Relaxed structures: P3221 SiO2(10-10) on R-3 CaSnO3(0001)

2 cells of SiO2(10-10) on 2 of CaSnO3(0001), with [0001] along [1-210]; the film is strained by +2.2% and −2.2% in the plane and −0.2% along its normal. The learned potential PET-MAD placed the film on the substrate, for up to three pairs of terminations. DFT then relaxed up to 6 Å on each side of the interface, with the rest of the substrate held and the rest of the film rigid, and the same atoms of each slab alone.

The interface (16 Ca, 108 O, 30 Si and 16 Sn atoms), relaxed in r2SCAN+rVV10:
170
Lattice="5.5036 0 0 0 9.5325 0 0 0 53.76" pbc="T T F"
Ca 0.001 -0.001 6.865
Ca 2.753 4.766 6.865
O 3.435 0.041 7.533
O 1.07 1.768 7.535
O 3.75 2.955 7.536
O 0.683 4.807 7.533
O 3.822 6.534 7.535
O 0.999 7.722 7.536
Sn 0.001 3.176 8.557
Sn 2.753 7.942 8.557
Sn 2.752 1.588 8.772
Sn 0.001 6.354 8.772
O 4.527 1.83 9.841
O 1.655 3.001 9.843
O 4.83 4.697 9.844
O 1.775 6.596 9.841
O 4.407 7.768 9.843
O 2.079 9.463 9.844
Ca 2.753 4.765 10.792
Ca 0.001 9.531 10.792
Ca 0 3.178 11.67
Ca 2.752 7.944 11.67
O 3.876 0.171 12.607
O 0.962 1.324 12.607
O 3.418 3.271 12.607
O 1.124 4.937 12.607
O 3.713 6.091 12.607
O 0.666 8.037 12.607
Sn 2.752 1.589 13.581
Sn 0 6.355 13.581
Sn 0 0 13.961
Sn 2.752 4.766 13.961
O 1.79 0.264 14.934
O 4.379 1.418 14.934
O 2.086 3.084 14.934
O 4.542 5.031 14.934
O 1.628 6.184 14.934
O 4.838 7.85 14.934
Ca 0 3.178 15.872
Ca 2.752 7.944 15.872
Ca 2.752 1.589 16.755
Ca 0 6.355 16.755
O 0.666 1.683 17.692
O 3.876 3.348 17.692
O 0.962 4.502 17.692
O 3.418 6.449 17.692
O 1.124 8.114 17.692
O 3.713 9.268 17.692
Sn 0 0 18.665
Sn 2.752 4.766 18.665
Sn 0 3.178 19.046
Sn 2.752 7.944 19.046
O 4.838 1.495 20.019
O 1.79 3.442 20.019
O 4.379 4.596 20.019
O 2.086 6.261 20.019
O 4.542 8.208 20.019
O 1.628 9.362 20.019
Ca 2.755 1.596 20.915
Ca 5.496 6.347 20.905
Ca 0.017 0.067 21.86
Ca 2.741 4.719 21.875
O 1.106 1.894 22.643
O 0.833 7.619 22.633
O 0.646 4.878 22.749
O 3.466 0.086 22.753
O 3.737 2.85 22.807
O 3.844 6.596 22.85
Sn 2.574 7.97 23.546
Sn 5.484 3.209 23.804
Sn 2.643 1.569 24.064
Sn 5.481 6.345 24.116
O 1.66 9.436 24.577
O 1.572 2.954 25.025
O 4.727 4.712 24.978
O 1.818 6.67 24.971
O 4.349 1.961 25.266
O 4.681 7.549 25.709
Ca 2.641 4.66 25.927
Ca 1.454 8.594 26.55
O 2.94 0.639 26.941
Si 4.145 1.625 26.888
Si 4.473 6.928 27.227
O 0.123 1.121 27.485
O 3.507 5.746 27.493
O 0.544 6.594 27.681
O 3.751 3.004 27.754
O 3.944 8.113 28.252
O 1.555 4.314 28.584
Si 0.853 0.93 28.939
O 1.511 8.964 28.934
Si 2.773 3.314 29.032
Si 1.04 5.791 29.017
O 1.992 1.951 29.422
Si 2.81 8.075 29.41
O 2.215 6.618 29.743
O 5.157 0.978 30.024
O 5.298 5.749 30.043
O 3.517 3.868 30.364
O 3.431 8.61 30.771
Si 4.604 4.798 31.143
Si 4.635 0.041 31.218
O 0.275 3.865 31.767
O 0.357 8.679 31.759
O 3.973 0.95 32.344
O 3.973 5.716 32.344
O 1.547 1.874 32.917
O 1.547 6.64 32.917
Si 0.927 3.342 33.148
Si 0.927 8.108 33.148
Si 2.778 0.959 33.435
Si 2.778 5.725 33.435
O 2.155 4.258 33.666
O 2.155 9.024 33.666
O 5.238 3.332 34.24
O 5.238 8.098 34.24
O 3.404 1.49 34.822
O 3.404 6.256 34.822
Si 4.604 2.408 35.399
Si 4.604 7.174 35.399
O 0.301 1.49 35.976
O 0.301 6.256 35.976
O 3.973 3.333 36.559
O 3.973 8.1 36.559
O 1.547 4.257 37.132
O 1.547 9.023 37.132
Si 0.927 0.959 37.363
Si 0.927 5.725 37.363
Si 2.778 3.342 37.649
Si 2.778 8.108 37.649
O 2.155 1.875 37.881
O 2.155 6.641 37.881
O 5.238 0.949 38.455
O 5.238 5.715 38.455
O 3.404 3.873 39.036
O 3.404 8.639 39.036
Si 4.604 0.024 39.613
Si 4.604 4.791 39.613
O 0.301 3.873 40.191
O 0.301 8.639 40.191
O 3.973 0.95 40.773
O 3.973 5.716 40.773
O 1.547 1.874 41.346
O 1.547 6.64 41.346
Si 0.927 3.342 41.577
Si 0.927 8.108 41.577
Si 2.784 0.955 41.864
Si 2.784 5.721 41.864
O 2.151 4.257 42.112
O 2.151 9.024 42.112
O 5.211 3.362 42.651
O 5.211 8.128 42.651
O 3.467 1.451 43.236
O 3.467 6.218 43.236
Si 4.613 2.422 43.823
Si 4.613 7.188 43.823
O 0.383 1.743 44.509
O 0.383 6.509 44.509
O 3.835 3.315 44.949
O 3.835 8.081 44.949
O 2.02 0.261 45.707
O 2.02 5.028 45.707
Si 2.587 3.597 45.851
Si 2.587 8.363 45.851
Si 0.735 1.265 46.068
Si 0.735 6.032 46.068
O 1.722 2.544 46.617
O 1.722 7.31 46.617
O 5.054 0.751 46.889
O 5.054 5.518 46.889

The strained slab of P3221 SiO2(10-10) alone (60 O and 30 Si atoms), relaxed in r2SCAN+rVV10:
90
Lattice="5.5036 0 0 0 9.5325 0 0 0 34.56" pbc="T T F"
O 3.511 6.252 7.061
O 3.261 1.057 7.603
Si 4.394 6.834 8.135
Si 4.286 1.898 8.325
O 0.32 1.533 8.609
O 0.337 6.301 8.596
O 3.928 3.235 9.166
O 3.974 7.985 9.19
O 1.527 4.25 9.773
O 1.545 9.002 9.779
Si 0.956 0.946 9.978
Si 0.935 5.73 9.982
Si 2.744 3.334 10.284
Si 2.773 8.086 10.273
O 2.165 6.616 10.537
O 2.15 1.862 10.564
O 5.222 0.936 11.041
O 5.222 5.72 11.057
O 3.408 3.874 11.646
O 3.41 8.63 11.651
Si 4.604 0.022 12.223
Si 4.605 4.792 12.225
O 0.301 3.872 12.803
O 0.304 8.641 12.804
O 3.968 0.942 13.388
O 3.968 5.708 13.388
O 1.542 1.865 13.961
O 1.542 6.631 13.961
Si 0.922 3.334 14.191
Si 0.922 8.1 14.191
Si 2.773 0.951 14.478
Si 2.773 5.717 14.478
O 2.15 4.25 14.71
O 2.15 9.016 14.71
O 5.233 3.324 15.284
O 5.233 8.09 15.284
O 3.399 1.481 15.865
O 3.399 6.248 15.865
Si 4.599 2.399 16.442
Si 4.599 7.166 16.442
O 0.296 1.482 17.02
O 0.296 6.248 17.02
O 3.968 3.325 17.602
O 3.968 8.091 17.602
O 1.542 4.248 18.175
O 1.542 9.015 18.175
Si 0.922 0.95 18.406
Si 0.922 5.717 18.406
Si 2.773 3.334 18.692
Si 2.773 8.1 18.692
O 2.15 1.867 18.924
O 2.15 6.633 18.924
O 5.233 0.941 19.498
O 5.233 5.707 19.498
O 3.399 3.865 20.079
O 3.399 8.631 20.079
Si 4.599 0.016 20.657
Si 4.599 4.782 20.657
O 0.296 3.865 21.234
O 0.296 8.631 21.234
O 3.968 0.942 21.816
O 3.968 5.708 21.816
O 1.542 1.865 22.389
O 1.542 6.631 22.389
Si 0.922 3.334 22.62
Si 0.922 8.1 22.62
Si 2.779 0.947 22.907
Si 2.779 5.713 22.907
O 2.146 4.249 23.156
O 2.146 9.015 23.156
O 5.206 3.354 23.694
O 5.206 8.12 23.694
O 3.462 1.443 24.279
O 3.462 6.209 24.279
Si 4.608 2.413 24.867
Si 4.608 7.18 24.867
O 0.378 1.735 25.553
O 0.378 6.501 25.553
O 3.83 3.306 25.992
O 3.83 8.073 25.992
O 2.015 0.253 26.75
O 2.015 5.019 26.75
Si 2.582 3.589 26.894
Si 2.582 8.355 26.894
Si 0.73 1.257 27.111
Si 0.73 6.023 27.111
O 1.717 2.536 27.661
O 1.717 7.302 27.661
O 5.049 0.743 27.932
O 5.049 5.51 27.932
